Relaxed structures: Immm Nb3B4(001) on P-1 HfZrO4(001) [baddeleyite (001)]

5 cells of Nb3B4(001) on 2 of HfZrO4(001), with [210] along [1-10]; the film is strained by +3.2% and −0.5% in the plane and −0.4% along its normal. The learned potential PET-MAD placed the film on the substrate, for up to three pairs of terminations. DFT then relaxed up to 6 Å on each side of the interface, with the rest of the substrate held and the rest of the film rigid, and the same atoms of each slab alone.

The interface (40 B, 16 Hf, 30 Nb, 64 O and 16 Zr atoms), relaxed in r2SCAN+rVV10:
166
Lattice="-5.1058 5.1936 0 -5.1307 -5.1936 0 0 0 48" pbc="T T F"
O -7.438 -1.474 6.888
O -2.32 -1.474 6.888
O -5.143 -4.119 7.231
O -5.13 1.075 7.231
Zr -8.68 -0.184 7.784
Zr -3.561 -0.184 7.784
Hf -6.309 -2.714 8.066
Hf -6.297 2.479 8.066
O -4.774 -1.516 8.547
O -4.761 3.677 8.547
O -7.875 1.356 8.954
O -2.757 1.356 8.954
O -7.499 -1.195 9.459
O -2.381 -1.195 9.459
O -5.559 -3.468 9.995
O -5.547 1.725 9.995
Hf -3.865 -2.338 10.37
Hf -3.852 2.856 10.37
Zr -6.73 0.26 10.751
Zr -1.612 0.26 10.751
O -5.064 -0.885 11.115
O -5.051 4.308 11.115
O -8.319 1.36 11.711
O -3.2 1.36 11.711
O -7.856 -1.332 12.02
O -2.737 -1.332 12.02
O -6.02 0.894 12.706
O -0.902 0.894 12.706
Zr -9.411 -0.194 12.982
Zr -4.292 -0.194 12.982
Hf -7.201 -2.783 13.409
Hf -7.189 2.41 13.409
O -5.474 -1.713 13.687
O -5.461 3.48 13.687
O -8.753 1.296 14.39
O -3.635 1.296 14.39
O -8.27 -1.251 14.606
O -3.152 -1.251 14.606
O -6.444 -3.435 15.31
O -6.431 1.758 15.31
Hf -4.716 -2.366 15.587
Hf -4.704 2.828 15.587
Zr -7.612 0.239 16.015
Zr -2.494 0.239 16.015
O -5.885 -0.85 16.29
O -5.872 4.344 16.29
O -4.086 -3.826 17.002
O -4.074 1.368 17.002
O -8.694 -1.334 17.218
O -3.575 -1.334 17.218
O -6.883 0.883 17.93
O -1.764 0.883 17.93
Zr -5.155 -0.206 18.206
Zr -5.142 4.988 18.206
Hf -2.945 -2.794 18.633
Hf -2.933 2.399 18.633
O -6.336 -1.725 18.911
O -6.324 3.469 18.911
O -4.51 -3.909 19.614
O -4.497 1.284 19.614
O -4.014 -1.262 19.83
O -4.002 3.932 19.83
O -7.294 1.747 20.534
O -2.175 1.747 20.534
Hf -5.579 -2.377 20.811
Hf -5.566 2.817 20.811
Zr -8.475 0.228 21.239
Zr -3.357 0.228 21.239
O -6.747 -0.861 21.514
O -1.629 -0.861 21.514
O -4.921 -3.841 22.181
O -4.949 1.342 22.208
O -4.464 -1.335 22.462
O -4.434 3.844 22.451
O -7.724 0.836 23.14
O -2.602 0.98 23.164
Zr -0.903 -0.16 23.426
Zr -6.011 -0.262 23.548
Hf -3.829 -2.812 23.826
Hf -3.869 2.414 23.817
O -2.137 -1.632 24.119
O -7.418 -1.647 24.58
O -5.419 -3.851 24.678
O -5.167 1.196 24.789
O -4.816 -1.387 25.1
O -4.908 3.931 25.084
O -7.915 1.527 25.591
Hf -6.624 2.983 26.012
Zr -8.554 -0.254 26.228
Hf -6.081 -2.699 26.299
Zr -4.468 0.225 26.823
O -2.652 1.543 26.764
O -6.585 -0.675 26.85
O -2.877 -1.157 26.955
O -4.864 -4.225 27.128
O -5.205 2.168 27.114
Nb -3.348 -1.709 28.972
Nb -6.539 -0.731 28.969
Nb -9.599 0.361 29.019
Nb -2.392 1.415 28.954
Nb -5.487 2.404 29.074
B -4.447 0.319 29.622
B -5.48 -2.746 29.76
B -1.371 -0.686 29.78
B -7.518 1.379 29.76
B -3.444 3.434 29.79
B -2.914 -0.165 30.643
B -3.947 -3.296 30.66
B -7.023 -2.269 30.665
B -5.989 0.82 30.656
B -4.956 3.96 30.703
Nb -4.958 -1.216 31.567
Nb -8.032 -0.193 31.598
Nb -0.86 0.865 31.594
Nb -3.939 1.874 31.597
Nb -7.02 2.934 31.612
B -3.946 -3.296 32.487
B -7.015 -2.264 32.484
B -2.922 -0.178 32.473
B -5.982 0.847 32.476
B -4.958 3.971 32.496
B -5.481 -2.776 33.441
B -1.387 -0.699 33.45
B -4.453 0.328 33.446
B -7.522 1.369 33.45
B -3.423 3.445 33.448
Nb -3.435 -1.743 34.174
Nb -6.504 -0.704 34.174
Nb -9.572 0.334 34.174
Nb -2.404 1.373 34.174
Nb -5.473 2.412 34.174
Nb -5.485 -2.782 35.996
Nb -1.385 -0.704 35.996
Nb -4.454 0.334 35.996
Nb -7.522 1.373 35.996
Nb -3.423 3.45 35.996
B -3.436 -1.743 36.721
B -6.505 -0.704 36.721
B -9.573 0.334 36.721
B -2.405 1.373 36.721
B -5.474 2.412 36.721
B -4.973 -1.224 37.678
B -8.041 -0.185 37.678
B -0.873 0.854 37.678
B -3.942 1.893 37.678
B -7.01 2.931 37.678
Nb -3.954 -3.301 38.574
Nb -7.023 -2.262 38.574
Nb -2.923 -0.185 38.574
Nb -5.992 0.854 38.574
Nb -4.96 3.97 38.574
B -4.973 -1.225 39.465
B -8.041 -0.186 39.465
B -0.873 0.852 39.465
B -3.941 1.891 39.465
B -7.01 2.93 39.465
B -3.438 -1.746 40.415
B -6.507 -0.708 40.415
B -9.575 0.331 40.415
B -2.407 1.37 40.415
B -5.475 2.409 40.415
Nb -5.487 -2.784 41.102
Nb -1.387 -0.706 41.102
Nb -4.456 0.332 41.102
Nb -7.524 1.371 41.102
Nb -3.425 3.448 41.102

The strained slab of Immm Nb3B4(001) alone (40 B and 30 Nb atoms), relaxed in r2SCAN+rVV10:
70
Lattice="-5.1058 5.1936 0 -5.1307 -5.1936 0 0 0 25.6" pbc="T T F"
Nb -3.442 -1.735 6.774
Nb -6.51 -0.696 6.774
Nb -9.579 0.343 6.774
Nb -2.411 1.381 6.774
Nb -5.479 2.42 6.774
B -5.492 -2.774 7.458
B -1.392 -0.696 7.458
B -4.461 0.342 7.458
B -7.529 1.381 7.458
B -3.429 3.459 7.458
B -3.958 -3.293 8.365
B -7.026 -2.254 8.365
B -2.926 -0.177 8.365
B -5.995 0.862 8.365
B -4.964 3.978 8.365
Nb -4.977 -1.216 9.315
Nb -8.045 -0.177 9.315
Nb -0.877 0.862 9.315
Nb -3.945 1.901 9.315
Nb -7.014 2.939 9.315
B -3.958 -3.293 10.2
B -7.026 -2.254 10.2
B -2.927 -0.177 10.2
B -5.995 0.862 10.2
B -4.964 3.978 10.2
B -5.492 -2.774 11.164
B -1.392 -0.696 11.164
B -4.461 0.343 11.164
B -7.529 1.381 11.164
B -3.43 3.459 11.164
Nb -3.442 -1.735 11.889
Nb -6.511 -0.696 11.889
Nb -9.579 0.343 11.889
Nb -2.411 1.381 11.889
Nb -5.479 2.42 11.889
Nb -5.492 -2.773 13.711
Nb -1.393 -0.696 13.711
Nb -4.461 0.343 13.711
Nb -7.529 1.381 13.711
Nb -3.43 3.459 13.711
B -3.443 -1.735 14.436
B -6.512 -0.696 14.436
B -9.58 0.343 14.436
B -2.412 1.381 14.436
B -5.481 2.42 14.436
B -4.98 -1.215 15.392
B -8.048 -0.177 15.392
B -0.88 0.862 15.392
B -3.949 1.901 15.392
B -7.017 2.94 15.392
Nb -3.961 -3.293 16.288
Nb -7.03 -2.254 16.288
Nb -2.93 -0.176 16.288
Nb -5.998 0.862 16.288
Nb -4.967 3.978 16.288
B -4.979 -1.217 17.179
B -8.048 -0.178 17.179
B -0.88 0.861 17.179
B -3.948 1.899 17.179
B -7.017 2.938 17.179
B -3.445 -1.738 18.129
B -6.513 -0.699 18.129
B -9.582 0.339 18.129
B -2.414 1.378 18.129
B -5.482 2.417 18.129
Nb -5.494 -2.776 18.816
Nb -1.394 -0.698 18.816
Nb -4.463 0.341 18.816
Nb -7.531 1.379 18.816
Nb -3.432 3.457 18.816

The interface (40 B, 16 Hf, 30 Nb, 64 O and 16 Zr atoms), relaxed in r2SCAN+rVV10:
166
Lattice="-5.1058 5.1936 0 -5.1307 -5.1936 0 0 0 48" pbc="T T F"
O -7.01 -1.061 6.946
O -1.892 -1.061 6.946
O -4.662 -3.581 7.266
O -4.649 1.612 7.266
Hf -3.125 -2.327 7.87
Hf -3.113 2.866 7.87
Zr -5.858 0.219 8.074
Zr -0.74 0.219 8.074
O -4.362 -1.016 8.61
O -4.349 4.178 8.61
O -7.433 1.336 9.006
O -2.315 1.336 9.006
O -7.093 -1.351 9.528
O -1.974 -1.351 9.528
O -5.138 -4.221 10.045
O -5.126 0.973 10.045
Zr -8.574 -0.189 10.439
Zr -3.456 -0.189 10.439
Hf -6.318 -2.779 10.822
Hf -6.305 2.415 10.822
O -4.654 -1.647 11.186
O -4.642 3.546 11.186
O -7.881 1.329 11.772
O -2.763 1.329 11.772
O -7.433 -1.22 12.089
O -2.314 -1.22 12.089
O -5.581 -3.424 12.76
O -5.569 1.769 12.76
Hf -3.854 -2.354 13.037
Hf -3.841 2.839 13.037
Zr -6.75 0.25 13.465
Zr -1.632 0.25 13.465
O -5.022 -0.838 13.741
O -5.01 4.355 13.741
O -8.329 1.379 14.453
O -3.211 1.379 14.453
O -7.831 -1.323 14.669
O -2.713 -1.323 14.669
O -6.02 0.894 15.381
O -0.902 0.894 15.381
Zr -9.411 -0.194 15.656
Zr -4.292 -0.194 15.656
Hf -7.201 -2.783 16.084
Hf -7.189 2.41 16.084
O -5.474 -1.713 16.361
O -5.461 3.48 16.361
O -8.753 1.296 17.065
O -3.635 1.296 17.065
O -8.27 -1.251 17.281
O -3.152 -1.251 17.281
O -6.444 -3.435 17.984
O -6.431 1.758 17.984
Hf -4.716 -2.366 18.261
Hf -4.704 2.828 18.261
Zr -7.612 0.239 18.689
Zr -2.494 0.239 18.689
O -5.885 -0.85 18.964
O -5.872 4.344 18.964
O -4.086 -3.826 19.677
O -4.074 1.368 19.677
O -8.694 -1.334 19.893
O -3.575 -1.334 19.893
O -6.883 0.883 20.605
O -1.764 0.883 20.605
Zr -5.155 -0.206 20.88
Zr -5.142 4.988 20.88
Hf -2.945 -2.794 21.308
Hf -2.933 2.399 21.308
O -6.336 -1.725 21.585
O -6.324 3.469 21.585
O -4.476 -3.911 22.21
O -4.501 1.284 22.286
O -4.016 3.919 22.515
O -4.007 -1.256 22.552
O -2.155 1.638 23.216
O -7.256 1.696 23.163
Hf -5.58 -2.405 23.471
Hf -5.588 2.824 23.517
Zr -8.461 0.207 23.873
Zr -3.382 0.21 23.999
O -6.816 -1.006 24.26
O -4.994 -3.97 24.623
O -1.877 -1.201 24.589
O -4.913 1.375 24.851
O -4.475 -1.348 25.206
O -4.426 3.951 25.15
O -7.571 0.983 25.763
O -2.678 0.762 26.068
Zr -6.187 -0.488 26.221
Zr -0.715 0.175 26.208
Hf -3.006 -2.369 26.297
Hf -4.121 2.391 26.554
O -7.456 -1.895 26.895
O -4.713 -3.348 26.977
O -6.127 3.336 27.035
O -5.071 0.754 27.427
Nb -4.502 -3.082 28.93
Nb -3.554 0.113 28.909
Nb -7.597 -1.958 28.971
Nb -6.496 1.132 29.025
Nb -5.576 4.176 29.014
B -2.499 -1.997 29.748
B -8.609 0.083 29.739
B -1.475 1.116 29.72
B -5.529 -0.985 29.759
B -4.484 2.188 29.765
B -5.05 -4.581 30.633
B -4.001 -1.462 30.629
B -2.976 1.63 30.632
B -7.082 -0.433 30.654
B -6.056 2.671 30.666
Nb -6.059 -2.519 31.572
Nb -1.959 -0.424 31.582
Nb -5.031 0.598 31.589
Nb -8.1 1.637 31.612
Nb -4.002 3.722 31.587
B -5.045 -4.59 32.468
B -4.01 -1.469 32.461
B -7.081 -0.437 32.468
B -2.981 1.635 32.462
B -6.051 2.679 32.474
B -2.477 -1.989 33.434
B -5.546 -0.956 33.431
B -8.616 0.082 33.438
B -1.446 1.123 33.432
B -4.517 2.158 33.431
Nb -4.527 -3.033 34.162
Nb -7.595 -1.994 34.162
Nb -3.496 0.084 34.162
Nb -6.564 1.122 34.162
Nb -5.533 4.238 34.162
Nb -2.477 -1.994 35.984
Nb -5.546 -0.955 35.984
Nb -8.614 0.084 35.984
Nb -1.446 1.122 35.984
Nb -4.515 2.161 35.984
B -4.528 -3.032 36.709
B -7.596 -1.994 36.709
B -3.497 0.084 36.709
B -6.565 1.122 36.709
B -5.534 4.239 36.709
B -6.065 -2.513 37.666
B -1.965 -0.435 37.666
B -5.033 0.603 37.666
B -8.102 1.642 37.666
B -4.002 3.719 37.666
Nb -5.046 -4.59 38.562
Nb -4.015 -1.474 38.562
Nb -7.083 -0.435 38.562
Nb -2.984 1.642 38.562
Nb -6.052 2.681 38.562
B -6.064 -2.514 39.452
B -1.965 -0.437 39.452
B -5.033 0.602 39.452
B -8.101 1.64 39.452
B -4.002 3.718 39.452
B -4.53 -3.036 40.403
B -7.598 -1.997 40.403
B -3.499 0.081 40.403
B -6.567 1.119 40.403
B -5.536 4.235 40.403
Nb -2.479 -1.996 41.089
Nb -5.548 -0.957 41.089
Nb -8.616 0.082 41.089
Nb -1.448 1.12 41.089
Nb -4.516 2.159 41.089
